Relaxed structures from a DFT study of interstitial Na at the inversion domain boundary of the type IDB* on (10-10) in AlN (P63mc)

They can include metastable forms and reference structures, such as a clean host or a free molecule. Learned potentials proposed many of the starting structures, and made any amorphous part.

A guest at one site (Al168N168Na, charge +1), relaxed in r2SCAN:
337
Lattice="9.3213 0 0 0 9.9579 0 0 0 37.7299" pbc="T T T"
N 3.132 3.034 0.884
N 6.213 3.031 0.873
N 9.294 3.034 0.884
Al 6.213 4.928 0.882
N 3.113 7.987 0.874
N 6.213 8.028 0.863
N 9.314 7.987 0.874
Al 3.113 9.892 0.877
Al 6.213 9.92 0.868
Al 9.314 9.892 0.877
Al 3.251 5.037 0.966
Al 9.176 5.037 0.966
N 1.553 0.511 1.775
N 4.659 0.534 1.774
N 7.767 0.534 1.774
Al 1.553 2.382 1.844
Al 4.671 2.429 1.79
Al 7.756 2.429 1.79
N 1.553 5.511 1.76
N 4.732 5.568 1.833
N 7.695 5.568 1.833
Al 1.553 7.423 1.783
Al 4.684 7.467 1.798
Al 7.742 7.467 1.798
N 1.553 3.031 3.586
N 4.663 3.039 3.572
N 7.764 3.039 3.572
Al 1.553 4.934 3.586
Al 4.677 4.938 3.622
Al 7.75 4.938 3.622
N 1.553 8.006 3.569
N 4.663 8.026 3.583
N 7.764 8.026 3.583
Al 1.553 9.902 3.593
Al 4.662 9.923 3.589
Al 7.765 9.923 3.589
N 0.001 0.549 4.467
N 3.105 0.549 4.467
N 6.213 0.555 4.471
Al 3.112 2.445 4.484
Al 6.213 2.447 4.483
Al 9.315 2.445 4.484
N -0.001 5.526 4.466
N 3.106 5.526 4.466
N 6.213 5.535 4.503
Al 3.108 7.425 4.477
Al 6.213 7.433 4.49
Al 9.319 7.425 4.477
N 3.107 3.052 6.262
N 6.213 3.051 6.265
N 9.319 3.052 6.262
Al 0 4.941 6.286
Al 3.105 4.941 6.286
Al 6.213 4.94 6.305
N -0.001 8.029 6.259
N 3.106 8.029 6.259
N 6.213 8.034 6.269
Al 3.106 9.918 6.283
Al 6.213 9.922 6.286
Al 9.32 9.918 6.283
N 1.553 0.547 7.132
N 4.658 0.548 7.133
N 7.768 0.548 7.133
Al 1.553 2.466 7.139
Al 4.66 2.466 7.142
Al 7.767 2.466 7.142
N 1.553 5.526 7.133
N 4.656 5.527 7.139
N 7.771 5.527 7.139
Al 1.553 7.446 7.139
Al 4.659 7.447 7.143
Al 7.768 7.447 7.143
Al 1.553 0.645 9.023
Al 4.659 0.645 9.024
Al 7.767 0.645 9.024
N 1.553 2.566 9.007
N 4.66 2.566 9.01
N 7.767 2.566 9.01
Al 1.553 5.625 9.024
Al 4.658 5.626 9.028
Al 7.769 5.626 9.028
N 1.553 7.545 9.007
N 4.659 7.546 9.011
N 7.768 7.546 9.011
N 0 0.059 9.88
N 3.106 0.059 9.88
N 6.213 0.059 9.88
Al 0 3.148 9.88
Al 3.106 3.148 9.88
Al 6.213 3.149 9.881
N 0 5.038 9.881
N 3.105 5.038 9.881
N 6.213 5.038 9.88
Al 0 8.128 9.881
Al 3.105 8.128 9.881
Al 6.213 8.128 9.881
Al -0.001 0.658 11.683
Al 3.106 0.658 11.683
Al 6.213 0.658 11.683
N -0.001 2.554 11.67
N 3.106 2.554 11.67
N 6.213 2.554 11.67
Al 0 5.636 11.684
Al 3.106 5.636 11.684
Al 6.213 5.637 11.684
N 0 7.533 11.67
N 3.106 7.533 11.67
N 6.213 7.533 11.671
N 1.553 0.063 12.564
N 4.66 0.064 12.564
N 7.767 0.063 12.564
Al 1.553 3.142 12.57
Al 4.66 3.142 12.57
Al 7.767 3.142 12.57
N 1.553 5.042 12.565
N 4.66 5.042 12.565
N 7.767 5.042 12.565
Al 1.553 8.121 12.571
Al 4.66 8.121 12.57
Al 7.767 8.121 12.57
Al 1.553 0.653 14.363
Al 4.66 0.653 14.363
Al 7.767 0.653 14.363
N 1.553 2.552 14.358
N 4.66 2.552 14.358
N 7.767 2.552 14.358
Al 1.553 5.632 14.364
Al 4.66 5.632 14.363
Al 7.767 5.632 14.363
N 1.553 7.531 14.358
N 4.66 7.531 14.358
N 7.767 7.531 14.358
N -0.001 0.062 15.252
N 3.106 0.062 15.252
N 6.213 0.062 15.251
Al -0.001 3.141 15.256
Al 3.106 3.141 15.256
Al 6.213 3.141 15.256
N -0.001 5.041 15.252
N 3.106 5.041 15.252
N 6.213 5.041 15.252
Al -0.001 8.12 15.256
Al 3.106 8.12 15.256
Al 6.213 8.12 15.256
Al -0.001 0.652 17.047
Al 3.106 0.652 17.047
Al 6.213 0.652 17.047
N -0.001 2.551 17.045
N 3.106 2.551 17.045
N 6.213 2.551 17.045
Al -0.001 5.631 17.047
Al 3.106 5.631 17.047
Al 6.213 5.631 17.047
N -0.001 7.53 17.045
N 3.106 7.53 17.045
N 6.213 7.53 17.045
N 1.553 0.061 17.939
N 4.66 0.061 17.939
N 7.767 0.061 17.939
Al 1.553 3.141 17.94
Al 4.66 3.141 17.94
Al 7.767 3.141 17.94
N 1.553 5.04 17.939
N 4.66 5.04 17.939
N 7.767 5.04 17.939
Al 1.553 8.12 17.94
Al 4.66 8.12 17.94
Al 7.767 8.12 17.94
Al 1.553 0.652 19.731
Al 4.66 0.652 19.731
Al 7.767 0.652 19.731
N 1.553 2.551 19.732
N 4.66 2.551 19.732
N 7.767 2.551 19.732
Al 1.553 5.631 19.731
Al 4.66 5.631 19.731
Al 7.767 5.631 19.731
N 1.553 7.53 19.732
N 4.66 7.53 19.732
N 7.767 7.53 19.732
N -0.001 0.062 20.626
N 3.106 0.062 20.626
N 6.213 0.062 20.626
Al -0.001 3.142 20.623
Al 3.106 3.142 20.623
Al 6.213 3.142 20.623
N -0.001 5.041 20.626
N 3.106 5.041 20.626
N 6.213 5.041 20.626
Al -0.001 8.121 20.624
Al 3.106 8.121 20.624
Al 6.213 8.121 20.624
Al -0.001 0.652 22.417
Al 3.106 0.652 22.417
Al 6.213 0.652 22.417
N -0.001 2.552 22.419
N 3.106 2.552 22.419
N 6.213 2.552 22.419
Al -0.001 5.631 22.416
Al 3.106 5.631 22.416
Al 6.213 5.631 22.416
N -0.001 7.531 22.419
N 3.106 7.531 22.419
N 6.213 7.531 22.419
N 1.553 0.064 23.314
N 4.66 0.064 23.314
N 7.767 0.064 23.314
Al 1.553 3.146 23.303
Al 4.66 3.146 23.303
Al 7.767 3.146 23.303
N 1.553 5.043 23.313
N 4.66 5.043 23.312
N 7.767 5.043 23.312
Al 1.553 8.125 23.304
Al 4.66 8.125 23.303
Al 7.767 8.125 23.303
Al 1.553 0.658 25.107
Al 4.66 0.658 25.106
Al 7.767 0.658 25.106
N 1.553 2.548 25.104
N 4.659 2.547 25.103
N 7.767 2.547 25.103
Al 1.553 5.638 25.106
Al 4.66 5.638 25.105
Al 7.767 5.638 25.105
N 1.553 7.527 25.104
N 4.66 7.527 25.104
N 7.767 7.527 25.104
N -0.001 0.076 25.976
N 3.106 0.076 25.976
N 6.213 0.077 25.975
Al -0.001 3.134 25.962
Al 3.106 3.134 25.962
Al 6.213 3.134 25.96
N 3.107 5.055 25.973
N 6.213 5.054 25.971
N 9.32 5.055 25.973
Al -0.001 8.114 25.963
Al 3.106 8.114 25.963
Al 6.213 8.114 25.961
N -0.001 3.037 27.849
N 3.106 3.037 27.849
N 6.213 3.037 27.847
Al 3.107 4.957 27.843
Al 6.213 4.957 27.839
Al 9.32 4.957 27.843
N 6.213 8.017 27.848
Al 3.106 9.936 27.847
Al 6.213 9.936 27.845
Al 9.32 9.936 27.847
N 3.107 8.016 27.851
N 9.32 8.016 27.85
N 1.553 0.563 28.724
N 4.66 0.563 28.723
N 7.766 0.563 28.723
Al 1.553 2.452 28.7
Al 4.66 2.451 28.699
Al 7.766 2.451 28.699
N 1.553 5.543 28.717
N 4.662 5.542 28.716
N 7.764 5.542 28.716
Al 1.553 7.432 28.701
Al 4.661 7.432 28.7
Al 7.765 7.432 28.7
N 1.553 3.043 30.512
N 4.661 3.042 30.51
N 7.765 3.042 30.51
Al 1.553 4.94 30.497
Al 4.666 4.938 30.496
Al 7.761 4.938 30.496
N 1.553 8.021 30.514
N 4.663 8.022 30.511
N 7.764 8.022 30.511
Al 1.553 9.918 30.507
Al 4.662 9.918 30.506
Al 7.765 9.918 30.506
N 6.213 0.55 31.413
N 3.107 0.552 31.409
N 9.32 0.552 31.409
Al 3.108 2.451 31.389
Al 6.213 2.45 31.393
Al 9.319 2.451 31.389
N 3.114 5.532 31.389
N 6.213 5.529 31.411
N 9.313 5.532 31.389
Al 3.111 7.433 31.388
Al 6.213 7.431 31.396
Al 9.316 7.433 31.388
N 3.108 3.035 33.199
N 6.213 3.037 33.199
N 9.319 3.035 33.199
Al 3.126 4.932 33.156
Al 6.213 4.935 33.193
Al 9.3 4.932 33.156
N 3.118 8.022 33.196
N 6.213 8.011 33.207
N 9.309 8.022 33.196
Al 3.114 9.917 33.19
Al 6.213 9.911 33.194
Al 9.313 9.917 33.19
N 1.553 5.564 33.997
N 1.553 0.531 34.103
N 4.662 0.542 34.108
N 7.765 0.542 34.108
Al 1.553 2.429 34.073
Al 4.666 2.442 34.083
Al 7.761 2.442 34.083
N 4.655 5.518 34.107
N 7.772 5.518 34.107
Al 4.661 7.421 34.092
Al 7.765 7.421 34.092
Al 1.553 7.463 34.055
Al 1.553 5.035 35.715
N 1.553 3.031 35.867
N 4.673 3.025 35.89
N 7.754 3.025 35.89
Al 4.662 4.927 35.895
Al 7.765 4.927 35.895
N 1.553 7.983 35.889
N 4.663 7.997 35.9
N 7.764 7.997 35.9
Al 1.553 9.888 35.886
Al 4.671 9.892 35.888
Al 7.756 9.892 35.888
N 3.109 0.506 36.801
N 6.213 0.54 36.802
N 9.318 0.506 36.801
Al 3.164 2.377 36.763
Al 6.213 2.438 36.8
Al 9.263 2.377 36.763
N 0.01 5.508 36.811
N 3.095 5.508 36.811
N 6.213 5.512 36.817
Al 3.112 7.42 36.797
Al 6.213 7.418 36.803
Al 9.315 7.42 36.797
Na 1.553 4.062 37.693

A guest at one site (Al168N168Na, charge +1), relaxed in r2SCAN:
337
Lattice="9.3213 0 0 0 9.9579 0 0 0 37.7299" pbc="T T T"
Al 0.001 4.941 0.845
Al 3.107 4.941 0.845
Al 6.215 4.941 0.844
Al 0.001 9.92 0.843
Al 3.107 9.92 0.843
Al 6.215 9.92 0.843
N 0.002 3.042 0.853
N 3.106 3.042 0.853
N 6.215 3.041 0.854
N 0.001 8.021 0.854
N 3.107 8.021 0.854
N 6.215 8.021 0.853
N 1.554 0.552 1.748
N 4.66 0.551 1.746
N 7.769 0.551 1.746
Al 1.554 2.451 1.737
Al 4.659 2.45 1.734
Al 7.77 2.45 1.734
N 4.661 5.53 1.748
N 7.768 5.53 1.748
Al 1.554 7.429 1.737
Al 4.661 7.429 1.736
Al 7.768 7.429 1.736
N 1.554 5.531 1.75
N 1.554 3.042 3.543
N 4.658 3.04 3.537
N 7.771 3.04 3.537
Al 1.554 4.942 3.534
Al 4.662 4.94 3.53
Al 7.768 4.94 3.53
N 1.554 8.018 3.542
N 4.661 8.018 3.54
N 7.768 8.018 3.54
Al 1.554 9.919 3.53
Al 4.659 9.918 3.528
Al 7.77 9.918 3.528
N 6.215 0.548 4.428
N 0.002 0.552 4.436
N 3.107 0.552 4.436
Al 0.002 2.448 4.418
Al 3.106 2.448 4.418
Al 6.215 2.445 4.402
N 3.11 5.526 4.439
N 6.215 5.526 4.437
N 9.32 5.526 4.439
Al -0.001 7.423 4.416
Al 3.109 7.423 4.416
Al 6.215 7.421 4.415
N 3.111 3.044 6.235
N 6.215 3.044 6.204
N 9.319 3.044 6.235
Al 3.114 4.938 6.227
Al 6.215 4.938 6.227
Al 9.315 4.938 6.227
N 3.111 8.027 6.222
N 6.215 8.015 6.222
N 9.319 8.027 6.222
Al 0.003 9.912 6.219
Al 3.106 9.912 6.219
Al 6.215 9.897 6.207
Al 4.678 2.433 7.05
Al 7.752 2.433 7.05
N 1.554 0.537 7.108
N 4.665 0.518 7.088
N 7.765 0.518 7.088
Al 1.554 2.456 7.085
N 1.554 5.538 7.085
N 4.664 5.522 7.11
N 7.766 5.522 7.11
Al 4.662 7.444 7.084
Al 7.768 7.444 7.084
Al 1.554 7.464 7.068
N 4.734 2.515 8.931
N 7.696 2.515 8.931
Al 1.554 5.681 8.926
Al 1.554 0.636 8.979
Al 4.684 0.594 8.958
Al 7.746 0.594 8.958
N 1.554 2.573 8.993
Al 4.672 5.642 8.978
Al 7.757 5.642 8.978
N 1.554 7.571 8.973
N 4.66 7.556 8.98
N 7.769 7.556 8.98
Al 3.246 3.054 9.751
Al 9.184 3.054 9.751
Al 6.215 3.152 9.848
Al 3.111 8.144 9.846
Al 9.318 8.144 9.846
N 6.215 0.043 9.87
N 3.114 0.08 9.86
N 9.315 0.08 9.86
N 3.13 5.034 9.851
N 6.215 5.041 9.866
N 9.3 5.034 9.851
Al 6.215 8.119 9.859
Na 1.554 4.001 10.786
N 6.215 2.566 11.648
Al 3.114 0.66 11.668
Al 6.215 0.663 11.662
Al 9.316 0.66 11.668
N 0.012 2.569 11.652
N 3.096 2.569 11.652
Al 6.215 5.643 11.671
Al 3.162 5.702 11.709
Al 9.268 5.702 11.709
N 6.215 7.538 11.661
N 3.109 7.57 11.66
N 9.32 7.57 11.66
N 1.554 0.096 12.574
N 4.664 0.08 12.561
N 7.765 0.08 12.561
Al 4.662 3.149 12.567
Al 7.767 3.149 12.567
N 1.554 5.046 12.6
N 4.674 5.052 12.573
N 7.756 5.052 12.573
Al 1.554 8.147 12.574
Al 4.672 8.142 12.572
Al 7.758 8.142 12.572
Al 1.554 3.034 12.753
Al 1.554 0.614 14.409
Al 4.663 0.658 14.37
Al 7.767 0.658 14.37
N 4.656 2.56 14.357
N 7.773 2.56 14.357
Al 4.667 5.638 14.381
Al 7.763 5.638 14.381
Al 1.554 5.65 14.393
N 1.554 7.549 14.36
N 4.663 7.536 14.354
N 7.767 7.536 14.354
N 1.554 2.512 14.471
N 3.119 0.057 15.268
N 6.215 0.069 15.256
N 9.31 0.057 15.268
Al 3.128 3.146 15.309
Al 6.215 3.144 15.27
Al 9.301 3.146 15.309
N 3.11 5.044 15.265
N 6.215 5.042 15.264
N 9.32 5.044 15.265
Al 3.116 8.119 15.274
Al 6.215 8.126 15.268
Al 9.314 8.119 15.274
N 6.215 7.531 17.049
Al 3.112 0.649 17.074
Al 9.317 0.649 17.074
Al 6.215 0.651 17.065
N 3.115 2.549 17.075
N 9.314 2.549 17.075
N 6.215 2.552 17.052
Al -0.001 5.632 17.074
Al 3.109 5.632 17.074
Al 6.215 5.632 17.069
N 0 7.529 17.054
N 3.109 7.529 17.054
N 1.554 0.06 17.95
N 4.665 0.059 17.953
N 7.765 0.059 17.953
Al 1.554 3.139 17.971
Al 4.668 3.141 17.972
Al 7.762 3.141 17.972
N 1.554 5.038 17.952
N 4.663 5.04 17.953
N 7.766 5.04 17.953
Al 1.554 8.119 17.961
Al 4.663 8.119 17.962
Al 7.766 8.119 17.962
N 1.554 2.547 19.75
N 1.554 7.527 19.743
N 4.662 7.527 19.743
N 7.768 7.527 19.743
Al 1.554 0.648 19.756
Al 4.663 0.648 19.757
Al 7.767 0.648 19.757
N 4.664 2.547 19.75
N 7.766 2.547 19.75
Al 1.554 5.628 19.756
Al 4.662 5.628 19.757
Al 7.768 5.628 19.757
N 0 0.058 20.638
N 3.108 0.058 20.638
N 6.215 0.057 20.641
N 0 5.037 20.639
N 3.108 5.037 20.639
N 6.215 5.037 20.641
Al 0 8.117 20.647
Al 3.108 8.117 20.647
Al 6.215 8.117 20.648
Al 0 3.138 20.651
Al 3.108 3.138 20.651
Al 6.215 3.138 20.655
Al 0.001 0.646 22.441
Al 3.108 0.646 22.441
Al 6.215 0.646 22.443
N 0 2.546 22.434
N 3.108 2.546 22.434
N 6.215 2.546 22.437
Al 0.001 5.625 22.442
Al 3.108 5.625 22.442
Al 6.215 5.625 22.443
N 0.001 7.525 22.431
N 3.108 7.525 22.431
N 6.215 7.525 22.433
N 1.554 0.057 23.326
N 4.661 0.057 23.327
N 7.769 0.057 23.327
Al 1.554 3.139 23.329
Al 4.661 3.139 23.33
Al 7.769 3.139 23.33
N 1.554 5.036 23.326
N 4.661 5.036 23.327
N 7.769 5.036 23.327
Al 1.554 8.118 23.328
Al 4.661 8.118 23.328
Al 7.769 8.118 23.328
Al 1.554 0.65 25.131
Al 4.661 0.65 25.131
Al 7.769 0.65 25.131
N 1.554 2.539 25.117
N 4.661 2.539 25.118
N 7.769 2.539 25.118
Al 1.554 5.629 25.131
Al 4.661 5.629 25.131
Al 7.768 5.629 25.131
N 1.554 7.518 25.116
N 4.661 7.518 25.117
N 7.768 7.518 25.117
N 0.001 0.066 25.987
N 3.108 0.066 25.987
N 6.215 0.066 25.987
Al 0.001 3.125 25.987
Al 3.107 3.125 25.987
Al 6.215 3.125 25.987
N 0.001 5.045 25.987
N 3.108 5.045 25.987
N 6.215 5.045 25.987
Al 0.001 8.104 25.986
Al 3.108 8.104 25.986
Al 6.215 8.104 25.986
N 0.001 3.029 27.863
N 3.108 3.029 27.863
N 6.215 3.029 27.863
Al 0.001 4.949 27.869
Al 3.108 4.949 27.869
Al 6.215 4.949 27.869
N 0.001 8.008 27.862
N 3.108 8.008 27.862
N 6.215 8.008 27.862
Al 0.001 9.928 27.869
Al 3.108 9.928 27.869
Al 6.215 9.928 27.869
N 1.554 0.557 28.732
N 4.661 0.557 28.732
N 7.768 0.557 28.732
Al 1.554 2.446 28.725
Al 4.661 2.446 28.725
Al 7.768 2.446 28.725
N 1.554 5.536 28.733
N 4.661 5.536 28.733
N 7.768 5.536 28.733
Al 1.554 7.425 28.725
Al 4.661 7.425 28.725
Al 7.768 7.425 28.725
N 1.554 3.041 30.523
N 4.661 3.041 30.523
N 7.768 3.041 30.523
Al 1.554 4.937 30.527
Al 4.661 4.937 30.527
Al 7.768 4.937 30.527
N 1.554 8.02 30.523
N 4.661 8.02 30.523
N 7.768 8.02 30.523
Al 1.554 9.916 30.527
Al 4.661 9.916 30.527
Al 7.768 9.916 30.527
N 0 0.552 31.416
N 3.108 0.552 31.416
N 6.215 0.552 31.416
Al 0 2.452 31.414
Al 3.108 2.452 31.414
Al 6.215 2.452 31.414
N 0.001 5.531 31.417
N 3.108 5.531 31.417
N 6.215 5.531 31.417
Al 0.001 7.431 31.414
Al 3.108 7.431 31.414
Al 6.215 7.431 31.414
N 0 3.042 33.21
N 3.108 3.042 33.21
N 6.215 3.042 33.21
Al 0.001 4.941 33.206
Al 3.108 4.941 33.206
Al 6.215 4.941 33.206
N 0 8.021 33.21
N 3.108 8.021 33.21
N 6.215 8.021 33.21
Al 0 9.92 33.206
Al 3.108 9.92 33.206
Al 6.215 9.92 33.206
N 1.554 0.553 34.103
N 4.661 0.553 34.103
N 7.768 0.553 34.103
Al 1.554 2.452 34.098
Al 4.661 2.452 34.099
Al 7.768 2.452 34.099
N 1.554 5.532 34.103
N 4.661 5.532 34.104
N 7.768 5.532 34.104
Al 1.554 7.431 34.099
Al 4.661 7.431 34.099
Al 7.768 7.431 34.099
N 1.554 3.043 35.896
N 4.661 3.043 35.897
N 7.768 3.043 35.897
Al 1.554 4.942 35.89
Al 4.661 4.942 35.89
Al 7.768 4.942 35.89
N 1.554 8.021 35.896
N 4.661 8.021 35.897
N 7.768 8.021 35.897
Al 1.554 9.92 35.889
Al 4.661 9.921 35.889
Al 7.768 9.921 35.889
N 0.001 0.553 36.79
N 3.107 0.553 36.79
N 6.215 0.553 36.79
Al 0.001 2.452 36.782
Al 3.107 2.452 36.782
Al 6.215 2.452 36.783
N 0.001 5.532 36.791
N 3.107 5.532 36.791
N 6.215 5.532 36.791
Al 0.001 7.431 36.783
Al 3.107 7.431 36.783
Al 6.215 7.431 36.783

A guest at one site (Al168N168Na, charge +1), relaxed in r2SCAN:
337
Lattice="9.3213 0 0 0 9.9579 0 0 0 37.7299" pbc="T T T"
Al 0 4.942 0.848
Al 3.105 4.944 0.845
Al 6.216 4.944 0.845
Al 0 9.921 0.846
Al 3.106 9.921 0.843
Al 6.215 9.921 0.843
N 0 3.043 0.86
N 3.102 3.044 0.855
N 6.219 3.044 0.855
N 0 8.021 0.86
N 3.105 8.022 0.858
N 6.216 8.022 0.858
N 4.661 0.553 1.746
Al 1.551 2.453 1.743
Al 4.661 2.452 1.722
Al 7.77 2.453 1.743
N 4.661 5.535 1.746
Al 1.553 7.43 1.741
Al 4.661 7.433 1.736
Al 7.768 7.43 1.741
N 1.554 0.554 1.753
N 7.767 0.554 1.753
N 1.552 5.53 1.758
N 7.769 5.53 1.758
N 4.661 3.046 3.518
Al 1.554 4.94 3.541
Al 4.661 4.947 3.525
Al 7.768 4.94 3.541
N 4.661 8.024 3.542
Al 1.558 9.919 3.531
Al 4.661 9.92 3.526
Al 7.764 9.919 3.531
N 1.55 3.037 3.558
N 7.771 3.037 3.558
N 1.55 8.019 3.55
N 7.771 8.019 3.55
N 0 0.547 4.438
N 3.112 0.552 4.441
N 6.209 0.552 4.441
Al 0 2.446 4.449
Al 3.122 2.448 4.397
Al 6.199 2.448 4.397
N 3.11 5.538 4.435
N 6.212 5.538 4.435
Al 0 7.409 4.423
Al 3.109 7.431 4.421
Al 6.212 7.431 4.421
N 0 5.514 4.458
N 3.175 3.087 6.186
N 6.146 3.087 6.186
Al 3.128 4.977 6.224
Al 6.193 4.977 6.224
N 0 7.998 6.239
N 3.11 8.017 6.234
N 6.211 8.017 6.234
Al 0 9.859 6.182
Al 3.123 9.902 6.225
Al 6.198 9.902 6.225
N 0 3.025 6.291
Al 0 4.933 6.255
N 1.591 0.543 7.111
N 4.661 0.543 7.123
N 7.73 0.543 7.111
Al 4.661 2.462 7.107
Al 1.705 2.554 7.064
Al 7.616 2.554 7.064
N 1.563 5.502 7.125
N 4.661 5.532 7.122
N 7.758 5.502 7.125
Al 1.563 7.431 7.107
Al 4.661 7.443 7.114
Al 7.758 7.431 7.107
Na 0 1.551 8.058
Al 4.661 0.639 9.008
N 1.591 2.559 9.004
N 4.661 2.559 8.992
N 7.73 2.559 9.004
Al 1.563 5.629 9.009
Al 4.661 5.616 9.002
Al 7.758 5.629 9.009
N 4.661 7.527 8.994
N 1.563 7.558 8.99
N 7.758 7.558 8.99
Al 1.705 0.548 9.051
Al 7.616 0.548 9.051
N 0 0.077 9.825
N 3.175 0.014 9.93
N 6.146 0.014 9.93
Al 0 3.2 9.933
Al 3.123 3.157 9.89
Al 6.199 3.157 9.89
N 3.11 5.043 9.882
N 6.211 5.043 9.882
N 0 5.062 9.877
Al 0 8.127 9.86
Al 3.128 8.083 9.892
Al 6.193 8.083 9.892
Al 0 0.656 11.667
Al 3.122 0.654 11.719
Al 6.199 0.654 11.719
N 3.112 2.55 11.675
N 6.209 2.55 11.675
N 0 2.555 11.678
Al 3.109 5.629 11.694
Al 6.212 5.629 11.694
Al 0 5.651 11.692
N 0 7.545 11.657
N 3.11 7.522 11.681
N 6.212 7.521 11.681
N 1.55 0.064 12.557
N 4.661 0.055 12.598
N 7.771 0.064 12.557
Al 1.558 3.141 12.585
Al 4.661 3.14 12.589
Al 7.764 3.141 12.585
N 1.551 5.041 12.565
N 4.661 5.036 12.574
N 7.771 5.041 12.565
Al 1.554 8.12 12.575
Al 4.661 8.112 12.591
Al 7.768 8.12 12.575
Al 1.551 0.649 14.373
Al 4.661 0.65 14.393
Al 7.77 0.649 14.373
N 1.554 2.548 14.362
N 4.661 2.548 14.369
N 7.767 2.548 14.362
Al 1.553 5.63 14.374
Al 4.661 5.627 14.379
Al 7.768 5.63 14.374
N 1.552 7.53 14.357
N 4.661 7.524 14.369
N 7.769 7.53 14.357
N 0 0.059 15.255
N 3.102 0.058 15.26
N 6.219 0.058 15.26
Al 0 3.139 15.269
Al 3.106 3.138 15.273
Al 6.215 3.138 15.273
N 0 5.038 15.256
N 3.105 5.037 15.258
N 6.216 5.037 15.258
Al 0 8.117 15.267
Al 3.105 8.116 15.27
Al 6.216 8.116 15.27
N 0 7.526 17.049
Al 0 0.648 17.061
Al 3.105 0.647 17.064
Al 6.216 0.647 17.064
N 0 2.547 17.05
N 3.106 2.547 17.053
N 6.215 2.547 17.053
Al 0 5.627 17.061
Al 3.106 5.627 17.062
Al 6.215 5.627 17.062
N 3.106 7.526 17.052
N 6.215 7.526 17.052
N 1.552 0.057 17.947
N 4.661 0.057 17.945
N 7.769 0.057 17.947
N 1.553 5.036 17.946
N 4.661 5.036 17.945
N 7.768 5.036 17.946
Al 1.553 3.137 17.957
Al 4.661 3.137 17.957
Al 7.768 3.137 17.957
Al 1.553 8.116 17.956
Al 4.661 8.115 17.955
Al 7.768 8.116 17.956
Al 1.553 0.647 19.748
Al 4.661 0.647 19.747
Al 7.768 0.647 19.748
N 1.553 2.546 19.74
N 4.661 2.546 19.74
N 7.768 2.546 19.74
Al 1.553 5.626 19.748
Al 4.661 5.626 19.747
Al 7.768 5.626 19.748
N 1.553 7.525 19.74
N 4.661 7.525 19.739
N 7.768 7.525 19.74
N 0 0.057 20.636
N 3.107 0.057 20.634
N 6.214 0.057 20.634
Al 0 3.137 20.642
Al 3.107 3.137 20.641
Al 6.214 3.137 20.641
N 0 5.036 20.635
N 3.107 5.036 20.634
N 6.214 5.036 20.634
Al 0 8.116 20.641
Al 3.107 8.116 20.641
Al 6.214 8.116 20.641
Al 0 0.646 22.435
Al 3.107 0.646 22.434
Al 6.214 0.646 22.434
N 0 2.547 22.429
N 3.107 2.547 22.428
N 6.214 2.547 22.428
Al 0 5.625 22.434
Al 3.107 5.625 22.434
Al 6.214 5.625 22.434
N 0 7.526 22.429
N 3.107 7.526 22.428
N 6.214 7.526 22.428
N 1.554 0.058 23.323
N 4.661 0.058 23.323
N 7.768 0.058 23.323
Al 1.554 3.14 23.322
Al 4.661 3.14 23.322
Al 7.768 3.14 23.322
N 1.554 5.037 23.323
N 4.661 5.037 23.323
N 7.768 5.037 23.323
Al 1.554 8.119 23.322
Al 4.661 8.119 23.322
Al 7.768 8.119 23.322
Al 1.554 0.652 25.125
Al 4.661 0.652 25.125
Al 7.768 0.652 25.125
N 1.553 2.542 25.114
N 4.661 2.542 25.114
N 7.768 2.542 25.114
Al 1.554 5.631 25.125
Al 4.661 5.631 25.125
Al 7.768 5.631 25.125
N 1.554 7.52 25.114
N 4.661 7.52 25.114
N 7.768 7.52 25.114
N 0 0.069 25.985
N 3.107 0.069 25.985
N 6.214 0.069 25.985
Al 0 3.128 25.982
Al 3.107 3.128 25.982
Al 6.214 3.128 25.982
N 0 5.048 25.985
N 3.107 5.048 25.985
N 6.214 5.048 25.985
Al 0 8.107 25.981
Al 3.107 8.107 25.981
Al 6.214 8.107 25.981
N 0 3.032 27.861
N 3.107 3.032 27.861
N 6.214 3.032 27.861
Al 0 4.952 27.864
Al 3.107 4.952 27.864
Al 6.214 4.952 27.864
N 0 8.011 27.861
N 3.107 8.011 27.861
N 6.214 8.011 27.861
Al 0 9.931 27.864
Al 3.107 9.931 27.864
Al 6.214 9.931 27.864
N 1.553 0.56 28.732
N 4.661 0.56 28.732
N 7.768 0.56 28.732
Al 1.554 2.449 28.721
Al 4.661 2.449 28.721
Al 7.768 2.449 28.721
N 1.553 5.539 28.732
N 4.661 5.539 28.732
N 7.768 5.539 28.732
Al 1.553 7.428 28.721
Al 4.661 7.428 28.721
Al 7.768 7.428 28.721
N 1.554 3.043 30.523
N 4.661 3.043 30.523
N 7.768 3.043 30.523
Al 1.554 4.94 30.524
Al 4.661 4.94 30.524
Al 7.768 4.94 30.524
N 1.554 8.022 30.523
N 4.661 8.022 30.523
N 7.768 8.022 30.523
Al 1.554 9.919 30.524
Al 4.661 9.919 30.524
Al 7.768 9.919 30.524
N 0 0.555 31.417
N 3.107 0.555 31.417
N 6.214 0.555 31.417
Al 0 2.455 31.411
Al 3.107 2.455 31.411
Al 6.214 2.455 31.411
N 0 5.534 31.417
N 3.107 5.534 31.417
N 6.214 5.534 31.417
Al 0 7.434 31.411
Al 3.107 7.434 31.411
Al 6.214 7.434 31.411
N 0 3.045 33.21
N 3.107 3.045 33.211
N 6.214 3.045 33.211
Al 0 4.944 33.204
Al 3.107 4.944 33.205
Al 6.214 4.944 33.205
N 0 8.024 33.211
N 3.107 8.024 33.211
N 6.214 8.024 33.211
Al 0 9.923 33.204
Al 3.107 9.923 33.204
Al 6.214 9.923 33.204
N 1.553 0.555 34.105
N 4.661 0.555 34.105
N 7.768 0.555 34.105
Al 1.553 2.455 34.097
Al 4.661 2.455 34.098
Al 7.768 2.455 34.097
N 1.553 5.534 34.105
N 4.661 5.534 34.106
N 7.768 5.534 34.105
Al 1.553 7.434 34.098
Al 4.661 7.434 34.098
Al 7.768 7.434 34.098
N 1.552 3.045 35.898
N 4.661 3.045 35.9
N 7.769 3.045 35.898
Al 1.553 4.944 35.889
Al 4.661 4.944 35.89
Al 7.768 4.944 35.889
N 1.553 8.023 35.899
N 4.661 8.023 35.9
N 7.768 8.023 35.899
Al 1.553 9.923 35.889
Al 4.661 9.923 35.889
Al 7.768 9.923 35.889
N 0 0.555 36.795
N 3.106 0.555 36.792
N 6.215 0.555 36.792
Al 0 2.454 36.785
Al 3.105 2.454 36.781
Al 6.216 2.454 36.781
N 0 5.533 36.796
N 3.106 5.534 36.794
N 6.215 5.534 36.794
Al 0 7.433 36.785
Al 3.106 7.433 36.783
Al 6.215 7.433 36.783
